Relaxed structures from a DFT study of SiH3 adsorbed on Cu(111)

They can include metastable forms and reference structures, such as a clean host or a free molecule. Learned potentials proposed many of the starting structures, and made any amorphous part.

A slab (Cu64H3Si), relaxed in rev-vdW-DF2 with the first 32 atoms held:
68
Lattice="10.2041 0 0 -5.102 8.837 0 0 0 22.5" pbc="T T F"
Cu 1.276 0.736 6
Cu 3.826 0.736 6
Cu 6.378 0.736 6
Cu 8.929 0.736 6
Cu 0 2.946 6
Cu 2.551 2.946 6
Cu 5.102 2.946 6
Cu 7.653 2.946 6
Cu -1.276 5.155 6
Cu 1.275 5.155 6
Cu 3.826 5.155 6
Cu 6.378 5.155 6
Cu -2.551 7.364 6
Cu 0 7.364 6
Cu 2.551 7.364 6
Cu 5.102 7.364 6
Cu 0 0 8.083
Cu 2.551 0 8.083
Cu 5.102 0 8.083
Cu 7.653 0 8.083
Cu -1.276 2.209 8.083
Cu 1.275 2.209 8.083
Cu 3.826 2.209 8.083
Cu 6.378 2.209 8.083
Cu -2.551 4.418 8.083
Cu 0 4.418 8.083
Cu 2.551 4.418 8.083
Cu 5.102 4.418 8.083
Cu -3.827 6.628 8.083
Cu -1.276 6.628 8.083
Cu 1.276 6.628 8.083
Cu 3.826 6.628 8.083
Cu 2.519 1.496 10.137
Cu 5.071 1.492 10.146
Cu -1.308 3.704 10.148
Cu 1.242 3.699 10.139
Cu 3.79 3.708 10.145
Cu 6.339 3.7 10.133
Cu -2.583 5.91 10.149
Cu 2.513 5.915 10.143
Cu -1.308 8.125 10.14
Cu 1.252 8.117 10.14
Cu -0.049 1.488 10.17
Cu 7.627 1.484 10.163
Cu -0.028 5.916 10.152
Cu 5.062 5.922 10.163
Cu -3.876 8.112 10.171
Cu 3.805 8.128 10.184
Cu 1.26 0.782 12.178
Cu 3.783 0.764 12.208
Cu 6.306 0.765 12.205
Cu -0.037 2.999 12.201
Cu 2.506 2.974 12.207
Cu 5.055 2.972 12.204
Cu 7.597 2.999 12.194
Cu -1.313 5.183 12.217
Cu 1.223 5.173 12.202
Cu 3.769 5.159 12.201
Cu 6.349 5.157 12.196
Cu -2.566 7.385 12.197
Cu -0.05 7.389 12.205
Cu 2.472 7.366 12.218
Cu 8.87 0.835 12.284
Cu 5.113 7.345 12.291
H 9.024 0.767 14.094
H 5.109 7.524 14.132
Si 3.633 8.054 14.078
H 3.102 7.774 15.447

A slab (Cu64H3Si), relaxed in rev-vdW-DF2 with the first 32 atoms held:
68
Lattice="10.2041 0 0 -5.102 8.837 0 0 0 22.5" pbc="T T F"
Cu 1.276 0.736 6
Cu 3.826 0.736 6
Cu 6.378 0.736 6
Cu 8.929 0.736 6
Cu 0 2.946 6
Cu 2.551 2.946 6
Cu 5.102 2.946 6
Cu 7.653 2.946 6
Cu -1.276 5.155 6
Cu 1.275 5.155 6
Cu 3.826 5.155 6
Cu 6.378 5.155 6
Cu -2.551 7.364 6
Cu 0 7.364 6
Cu 2.551 7.364 6
Cu 5.102 7.364 6
Cu 0 0 8.083
Cu 2.551 0 8.083
Cu 5.102 0 8.083
Cu 7.653 0 8.083
Cu -1.276 2.209 8.083
Cu 1.275 2.209 8.083
Cu 3.826 2.209 8.083
Cu 6.378 2.209 8.083
Cu -2.551 4.418 8.083
Cu 0 4.418 8.083
Cu 2.551 4.418 8.083
Cu 5.102 4.418 8.083
Cu -3.827 6.628 8.083
Cu -1.276 6.628 8.083
Cu 1.276 6.628 8.083
Cu 3.826 6.628 8.083
Cu 7.621 1.492 10.149
Cu -1.3 3.702 10.145
Cu 6.344 3.706 10.14
Cu -0.03 5.903 10.145
Cu 5.066 5.913 10.142
Cu -3.863 8.12 10.142
Cu -1.313 8.118 10.14
Cu 1.243 8.118 10.149
Cu 3.793 8.12 10.141
Cu -0.035 1.508 10.162
Cu 2.515 1.507 10.175
Cu 5.071 1.491 10.151
Cu 1.257 3.693 10.152
Cu 3.779 3.696 10.175
Cu -2.582 5.909 10.151
Cu 2.503 5.904 10.162
Cu 1.222 0.74 12.192
Cu 3.802 0.737 12.198
Cu 6.346 0.755 12.216
Cu 8.883 0.761 12.204
Cu -0.058 2.997 12.237
Cu 5.089 2.966 12.198
Cu 7.611 2.97 12.199
Cu -1.338 5.191 12.222
Cu 1.202 5.179 12.238
Cu 3.796 5.199 12.191
Cu 6.333 5.181 12.208
Cu -2.596 7.39 12.208
Cu -0.043 7.388 12.199
Cu 2.507 7.391 12.204
Cu 5.054 7.392 12.21
Cu 2.552 2.945 12.32
H 2.583 2.928 14.148
Si 1.219 3.711 14.205
H 0.354 2.823 15.047
H 1.551 4.907 15.043

A slab (Cu64H3Si), relaxed in rev-vdW-DF2 with the first 32 atoms held:
68
Lattice="10.2041 0 0 -5.102 8.837 0 0 0 22.5" pbc="T T F"
Cu 1.276 0.736 6
Cu 3.826 0.736 6
Cu 6.378 0.736 6
Cu 8.929 0.736 6
Cu 0 2.946 6
Cu 2.551 2.946 6
Cu 5.102 2.946 6
Cu 7.653 2.946 6
Cu -1.276 5.155 6
Cu 1.275 5.155 6
Cu 3.826 5.155 6
Cu 6.378 5.155 6
Cu -2.551 7.364 6
Cu 0 7.364 6
Cu 2.551 7.364 6
Cu 5.102 7.364 6
Cu 0 0 8.083
Cu 2.551 0 8.083
Cu 5.102 0 8.083
Cu 7.653 0 8.083
Cu -1.276 2.209 8.083
Cu 1.275 2.209 8.083
Cu 3.826 2.209 8.083
Cu 6.378 2.209 8.083
Cu -2.551 4.418 8.083
Cu 0 4.418 8.083
Cu 2.551 4.418 8.083
Cu 5.102 4.418 8.083
Cu -3.827 6.628 8.083
Cu -1.276 6.628 8.083
Cu 1.276 6.628 8.083
Cu 3.826 6.628 8.083
Cu 2.52 1.49 10.136
Cu 5.066 1.49 10.138
Cu 7.62 1.485 10.144
Cu -1.309 3.702 10.149
Cu 6.343 3.699 10.14
Cu -2.583 5.913 10.14
Cu -0.027 5.914 10.144
Cu -1.308 8.123 10.138
Cu 1.254 8.113 10.142
Cu -0.035 1.491 10.153
Cu 1.242 3.703 10.153
Cu 3.789 3.716 10.169
Cu 2.524 5.904 10.154
Cu 5.051 5.921 10.193
Cu -3.875 8.116 10.169
Cu 3.802 8.117 10.154
Cu 1.242 0.789 12.198
Cu 3.786 0.76 12.204
Cu 6.328 0.769 12.204
Cu 8.873 0.791 12.204
Cu 2.489 2.949 12.198
Cu 5.069 2.95 12.194
Cu -0.051 2.975 12.219
Cu 7.612 2.969 12.213
Cu -1.317 5.179 12.213
Cu 1.201 5.175 12.204
Cu 6.365 5.162 12.175
Cu -2.571 7.39 12.194
Cu -0.053 7.391 12.204
Cu 2.472 7.41 12.21
Cu 3.76 5.111 12.29
Cu 5.107 7.444 12.29
H 3.908 5.196 14.134
Si 3.632 6.74 14.083
H 5.108 7.273 14.134
H 3.067 7.067 15.426

A slab (Cu64H3Si), relaxed in rev-vdW-DF2 with the first 32 atoms held:
68
Lattice="10.2041 0 0 -5.102 8.837 0 0 0 22.5" pbc="T T F"
Cu 1.276 0.736 6
Cu 3.826 0.736 6
Cu 6.378 0.736 6
Cu 8.929 0.736 6
Cu 0 2.946 6
Cu 2.551 2.946 6
Cu 5.102 2.946 6
Cu 7.653 2.946 6
Cu -1.276 5.155 6
Cu 1.275 5.155 6
Cu 3.826 5.155 6
Cu 6.378 5.155 6
Cu -2.551 7.364 6
Cu 0 7.364 6
Cu 2.551 7.364 6
Cu 5.102 7.364 6
Cu 0 0 8.083
Cu 2.551 0 8.083
Cu 5.102 0 8.083
Cu 7.653 0 8.083
Cu -1.276 2.209 8.083
Cu 1.275 2.209 8.083
Cu 3.826 2.209 8.083
Cu 6.378 2.209 8.083
Cu -2.551 4.418 8.083
Cu 0 4.418 8.083
Cu 2.551 4.418 8.083
Cu 5.102 4.418 8.083
Cu -3.827 6.628 8.083
Cu -1.276 6.628 8.083
Cu 1.276 6.628 8.083
Cu 3.826 6.628 8.083
Cu 2.518 1.492 10.146
Cu 7.622 1.488 10.148
Cu 3.795 3.706 10.144
Cu 6.346 3.704 10.141
Cu -0.031 5.918 10.125
Cu 5.068 5.912 10.143
Cu -3.862 8.117 10.141
Cu 3.796 8.117 10.139
Cu -0.035 1.512 10.177
Cu 5.072 1.495 10.152
Cu -1.295 3.699 10.171
Cu 1.231 3.699 10.165
Cu -2.569 5.904 10.158
Cu 2.503 5.908 10.162
Cu -1.306 8.118 10.152
Cu 1.243 8.117 10.155
Cu 1.248 0.738 12.197
Cu 8.872 0.739 12.199
Cu 3.789 0.763 12.213
Cu 6.334 0.764 12.218
Cu 2.533 2.967 12.186
Cu 5.062 2.975 12.212
Cu 7.589 2.964 12.185
Cu -1.305 5.21 12.235
Cu 1.216 5.213 12.232
Cu 3.785 5.181 12.201
Cu 6.338 5.181 12.2
Cu -2.595 7.395 12.207
Cu -0.04 7.413 12.214
Cu 2.513 7.396 12.208
Cu 5.059 7.383 12.208
Cu -0.043 2.92 12.318
H -0.066 2.874 14.121
Si 0.043 4.448 14.201
H -1.177 4.825 14.987
H 1.213 4.66 15.112
